Relaxed structures: Pca21 ZrO2(100) on I-42m Zr3GeO8(001)

1 cell of ZrO2(100) on 1 of Zr3GeO8(001), with [001] along [100]; the film is strained by −1.1% and −1.5% in the plane and +1.1% along its normal. The learned potential PET-MAD placed the film on the substrate, for up to three pairs of terminations. DFT then relaxed up to 6 Å on each side of the interface, with the rest of the substrate held and the rest of the film rigid, and the same atoms of each slab alone.

The interface (4 Ge, 60 O and 26 Zr atoms), relaxed in r2SCAN+rVV10:
90
Lattice="5.0088 0 0 0 5.0088 0 0 0 53.76" pbc="T T F"
O 1.334 1.342 7.416
O 3.663 3.671 7.415
Ge 2.499 2.505 8.121
Zr 5.003 0.002 8.352
O 3.58 1.425 9.083
O 1.418 3.585 9.084
O 0.961 0.966 10.018
O 4.038 4.044 10.017
Zr 2.501 0.003 10.908
Zr 5.007 2.507 10.908
O 3.478 1.532 11.838
O 1.53 3.48 11.837
O 1.069 1.069 12.6
O 3.94 3.94 12.6
Ge 0 0 13.537
Zr 2.504 2.504 13.537
O 3.94 1.069 14.474
O 1.069 3.94 14.474
O 1.519 1.519 15.199
O 3.49 3.49 15.199
Zr 2.504 0 16.151
Zr 0 2.504 16.151
O 4.023 0.986 17.102
O 0.986 4.023 17.102
O 1.435 1.435 17.827
O 3.573 3.573 17.827
Zr 0 0 18.765
Ge 2.504 2.504 18.765
O 3.573 1.435 19.701
O 1.435 3.573 19.701
O 0.986 0.986 20.426
O 4.023 4.023 20.426
Zr 2.504 0 21.378
Zr 0 2.504 21.378
O 1.524 3.478 22.306
O 3.5 1.52 22.354
O 1.067 1.059 23.04
O 3.907 3.974 23.07
Ge 0.002 0.008 23.986
Zr 2.504 2.52 23.993
O 1.001 3.838 24.84
O 4.003 1.062 25.015
O 1.55 1.455 25.568
O 3.426 3.497 25.738
Zr 0.086 2.507 26.495
Zr 2.567 0.081 26.707
O 0.845 4.136 27.389
O 3.81 1.448 27.756
O 1.301 1.472 28.125
O 3.328 4.094 28.496
Zr 0.065 0.135 29.129
Zr 2.563 2.467 29.43
O 0.775 3.466 30.006
O 3.807 1.117 30.485
O 1.305 1.11 30.742
O 3.258 3.468 31.228
Zr 0.066 2.476 31.78
Zr 2.565 0.141 32.113
O 0.735 4.172 32.654
O 3.815 1.507 33.173
O 1.31 1.508 33.383
O 3.23 4.176 33.912
Zr 0.062 0.143 34.442
Zr 2.566 2.467 34.777
O 0.723 3.441 35.306
O 3.81 1.102 35.851
O 1.305 1.102 36.034
O 3.228 3.442 36.578
Zr 0.062 2.469 37.106
Zr 2.567 0.143 37.444
O 0.727 4.176 37.973
O 3.819 1.505 38.517
O 1.314 1.506 38.7
O 3.23 4.176 39.243
Zr 0.062 0.143 39.773
Zr 2.566 2.467 40.107
O 0.723 3.441 40.637
O 3.804 1.107 41.131
O 1.301 1.116 41.433
O 3.281 3.47 41.876
Zr 0.035 2.477 42.459
Zr 2.557 0.113 42.764
O 0.865 4.065 43.379
O 3.799 1.432 43.728
O 1.297 1.419 44.241
O 3.445 4.036 44.517
Zr 5.002 0.097 45.215
Zr 2.556 2.513 45.39
O 1.148 3.778 46.166
O 3.826 1.328 46.351

The strained slab of Pca21 ZrO2(100) alone (28 O and 14 Zr atoms), relaxed in r2SCAN+rVV10:
42
Lattice="5.0088 0 0 0 5.0088 0 0 0 32" pbc="T T F"
O 1.324 1.28 6.928
O 3.644 3.843 7.118
Zr 0.053 0.095 7.878
Zr 2.494 2.51 8.056
O 0.942 3.587 8.758
O 3.806 1.194 9.026
O 1.294 1.181 9.547
O 3.363 3.552 9.9
Zr 0.05 2.499 10.51
Zr 2.537 0.132 10.814
O 0.774 4.151 11.396
O 3.805 1.49 11.838
O 1.297 1.504 12.143
O 3.226 4.176 12.638
Zr 0.058 0.143 13.168
Zr 2.562 2.467 13.502
O 0.719 3.441 14.032
O 3.805 1.102 14.576
O 1.301 1.101 14.76
O 3.224 3.442 15.303
Zr 0.058 2.468 15.832
Zr 2.563 0.142 16.17
O 0.723 4.176 16.699
O 3.815 1.505 17.242
O 1.31 1.506 17.425
O 3.226 4.176 17.968
Zr 0.058 0.143 18.498
Zr 2.562 2.467 18.833
O 0.719 3.441 19.362
O 3.8 1.107 19.856
O 1.297 1.116 20.159
O 3.277 3.47 20.601
Zr 0.031 2.476 21.185
Zr 2.553 0.113 21.489
O 0.861 4.064 22.104
O 3.795 1.432 22.454
O 1.293 1.419 22.967
O 3.441 4.036 23.243
Zr 4.998 0.097 23.94
Zr 2.552 2.513 24.116
O 1.144 3.778 24.892
O 3.821 1.328 25.077

The interface (4 Ge, 60 O and 26 Zr atoms), relaxed in r2SCAN+rVV10:
90
Lattice="5.0088 0 0 0 5.0088 0 0 0 53.76" pbc="T T F"
O 1.163 1.177 7.405
O 3.839 3.853 7.406
Zr 2.498 0.009 8.362
Zr 5.004 2.514 8.363
O 3.505 1.508 9.255
O 1.502 3.511 9.253
O 1.074 1.077 10.081
O 3.936 3.934 10.08
Ge 0 0 10.991
Zr 2.503 2.506 10.967
O 3.93 1.078 11.903
O 1.079 3.932 11.904
O 1.519 1.519 12.646
O 3.49 3.49 12.646
Zr 2.504 0 13.598
Zr 0 2.504 13.598
O 4.023 0.986 14.55
O 0.986 4.023 14.55
O 1.435 1.435 15.275
O 3.573 3.573 15.275
Zr 0 0 16.212
Ge 2.504 2.504 16.212
O 3.573 1.435 17.149
O 1.435 3.573 17.149
O 0.986 0.986 17.874
O 4.023 4.023 17.874
Zr 2.504 0 18.825
Zr 0 2.504 18.825
O 3.49 1.519 19.777
O 1.519 3.49 19.777
O 1.069 1.069 20.502
O 3.94 3.94 20.502
Ge 0 0 21.439
Zr 2.504 2.504 21.439
O 3.94 1.071 22.364
O 1.067 3.949 22.384
O 1.521 1.528 23.114
O 3.492 3.493 23.094
Zr 2.501 4.998 24.04
Zr 5.007 2.509 24.062
O 4.019 0.973 24.972
O 0.992 4.032 25.034
O 3.566 3.563 25.71
O 1.379 1.486 25.752
Zr 5 0.024 26.668
Ge 2.495 2.52 26.661
O 3.487 1.328 27.504
O 1.497 3.578 27.695
O 4.05 3.96 28.237
O 0.91 1.002 28.422
Zr 2.596 0.019 29.165
Zr 0.073 2.607 29.389
O 3.344 1.657 30.054
O 1.315 3.975 30.439
O 3.816 3.998 30.795
O 0.817 1.617 31.184
Zr 2.581 2.658 31.801
Zr 0.067 4.987 32.11
O 3.271 0.97 32.673
O 1.314 3.631 33.167
O 3.82 3.627 33.408
O 0.739 0.96 33.923
Zr 2.58 4.994 34.453
Zr 0.075 2.67 34.787
O 3.24 1.696 35.317
O 1.318 4.034 35.861
O 3.823 4.035 36.045
O 0.737 1.695 36.588
Zr 2.579 2.668 37.116
Zr 0.076 4.994 37.454
O 3.244 0.96 37.983
O 1.328 3.632 38.527
O 3.832 3.63 38.71
O 0.739 0.96 39.253
Zr 2.58 4.994 39.783
Zr 0.075 2.67 40.118
O 3.24 1.696 40.647
O 1.313 4.03 41.141
O 3.818 4.021 41.443
O 0.79 1.667 41.886
Zr 2.553 2.66 42.47
Zr 0.066 0.015 42.774
O 3.382 1.072 43.389
O 1.307 3.705 43.739
O 3.815 3.718 44.252
O 0.954 1.101 44.528
Zr 2.511 0.031 45.225
Zr 0.064 2.624 45.401
O 3.666 1.359 46.177
O 1.334 3.809 46.362
